Relaxed point defects in ZnAlON (Pmn21)

Each is one defect in a periodic cell, named by the atoms that it adds and removes. Nearby atoms may have rearranged, and its site needn't be the most stable one. Unless it was free, the lattice is the bulk crystal's, which may come from another functional.

N in place of one O atom (Al40N41O39Zn40, charge -1), relaxed in r2SCAN:
160
Lattice="12.5593 0 0 6.2796 5.4902 -10.1932 6.2796 10.9803 5.0966" pbc="T T T"
N 9.421 5.149 -8.347
N 15.696 5.15 -8.346
N 6.278 5.151 -8.344
N 12.558 5.152 -8.344
O 7.858 7.655 -8.202
O 10.986 7.665 -8.169
O 14.129 7.666 -8.168
O 17.259 7.656 -8.2
Al 7.85 5.929 -7.663
Al 10.987 5.924 -7.667
Al 14.129 5.924 -7.667
Al 17.267 5.93 -7.662
Zn 12.556 8.787 -7.66
Zn 9.393 8.788 -7.649
Zn 15.723 8.788 -7.647
Zn 18.839 8.806 -7.545
N 7.864 5.809 -5.796
N 10.992 5.826 -5.796
N 14.126 5.826 -5.796
N 17.255 5.811 -5.796
N 10.99 11.325 -5.793
N 14.127 11.325 -5.793
N 17.261 11.351 -5.787
N 20.416 11.35 -5.787
O 6.283 3.316 -5.618
O 9.428 3.31 -5.618
O 12.562 3.314 -5.62
O 15.696 3.31 -5.617
O 9.454 8.807 -5.62
O 12.558 8.806 -5.616
O 15.662 8.808 -5.618
N 18.837 8.781 -5.599
O 12.561 14.299 -5.624
O 15.692 14.308 -5.625
O 18.838 14.309 -5.618
O 21.986 14.306 -5.623
Al 6.28 5.071 -5.123
Al 9.42 5.059 -5.116
Al 12.559 5.058 -5.119
Al 15.699 5.058 -5.116
Zn 7.787 7.694 -5.147
Zn 10.985 7.672 -5.117
Zn 14.131 7.672 -5.118
Zn 17.326 7.696 -5.145
Al 9.412 10.546 -5.121
Al 12.559 10.549 -5.119
Al 15.706 10.546 -5.12
Al 18.838 10.533 -5.111
Zn 10.991 13.167 -5.121
Zn 14.133 13.167 -5.121
Zn 17.265 13.177 -5.115
Zn 20.411 13.176 -5.115
Al 12.559 16.043 -5.118
Al 15.695 16.048 -5.12
Al 18.838 16.048 -5.118
Al 21.982 16.046 -5.119
N 12.56 5.149 -3.25
N 9.426 5.144 -3.244
N 15.695 5.144 -3.244
N 6.281 5.15 -3.245
N 9.421 10.643 -3.243
N 12.559 10.639 -3.244
N 15.697 10.643 -3.243
N 18.838 10.676 -3.222
O 4.715 2.174 -3.074
O 7.853 2.174 -3.074
O 10.995 2.172 -3.076
O 14.132 2.172 -3.077
O 10.995 7.661 -3.067
O 14.125 7.661 -3.068
O 10.991 13.156 -3.071
O 14.124 13.155 -3.071
O 17.26 13.167 -3.064
O 20.414 13.167 -3.064
O 7.872 7.65 -3.038
O 17.247 7.65 -3.036
Zn 18.839 8.789 -2.65
Zn 3.144 3.302 -2.57
Zn 6.286 3.309 -2.571
Zn 9.427 3.303 -2.57
Zn 12.565 3.306 -2.575
Al 4.707 5.918 -2.565
Al 7.855 5.918 -2.565
Al 10.992 5.919 -2.565
Al 14.129 5.919 -2.566
Zn 9.414 8.792 -2.578
Zn 12.561 8.793 -2.568
Zn 15.707 8.792 -2.577
Al 10.988 11.411 -2.571
Al 14.129 11.411 -2.571
Al 17.267 11.419 -2.568
Al 20.41 11.419 -2.568
Zn 12.557 14.292 -2.565
Zn 15.689 14.29 -2.566
Zn 18.836 14.286 -2.57
Zn 21.983 14.29 -2.565
N 4.711 5.821 -0.69
N 7.849 5.821 -0.69
N 10.986 5.831 -0.696
N 14.132 5.831 -0.696
N 10.991 11.323 -0.696
N 14.128 11.323 -0.696
N 17.266 11.321 -0.693
N 20.412 11.321 -0.693
O 3.14 3.317 -0.529
O 6.282 3.312 -0.523
O 9.422 3.316 -0.528
O 12.56 3.321 -0.542
O 6.28 8.806 -0.548
O 9.425 8.809 -0.521
O 12.561 8.808 -0.52
O 15.696 8.809 -0.52
Zn 1.563 2.192 -0.016
Zn 4.707 2.193 -0.015
Zn 7.857 2.192 -0.014
Zn 11 2.191 -0.015
Al 6.28 5.055 -0.015
Al 9.42 5.057 -0.014
Al 12.559 5.058 -0.015
Al 15.699 5.057 -0.014
Zn 7.844 7.678 -0.042
Zn 10.991 7.674 -0.015
Zn 14.132 7.674 -0.015
Zn 17.278 7.677 -0.041
Al 9.421 10.55 -0.021
Al 15.698 10.55 -0.021
Al 18.839 10.54 -0.034
Al 12.559 10.551 -0.019
Zn 10.994 13.172 -0.024
Zn 14.133 13.172 -0.025
Zn 17.274 13.163 -0.024
Zn 20.411 13.163 -0.025
N 12.558 5.155 1.84
N 18.839 10.634 1.844
N 3.134 5.148 1.856
N 6.278 5.144 1.857
N 9.422 5.147 1.856
N 9.42 10.639 1.852
N 12.559 10.639 1.853
N 15.698 10.639 1.852
O 7.845 7.661 2.016
O 10.984 7.667 2.023
O 14.126 7.668 2.024
O 17.265 7.662 2.016
Al 4.704 5.917 2.527
Al 7.851 5.917 2.528
Al 10.997 5.919 2.537
Al 14.118 5.919 2.537
Zn 6.275 8.788 2.523
Zn 9.413 8.789 2.525
Zn 12.553 8.788 2.53
Zn 15.695 8.789 2.526
Al 7.847 11.41 2.523
Al 10.989 11.413 2.527
Al 14.129 11.413 2.527
Al 17.271 11.41 2.523
N 7.846 11.323 4.392
N 10.988 11.328 4.398
N 14.13 11.328 4.398
N 17.271 11.323 4.392
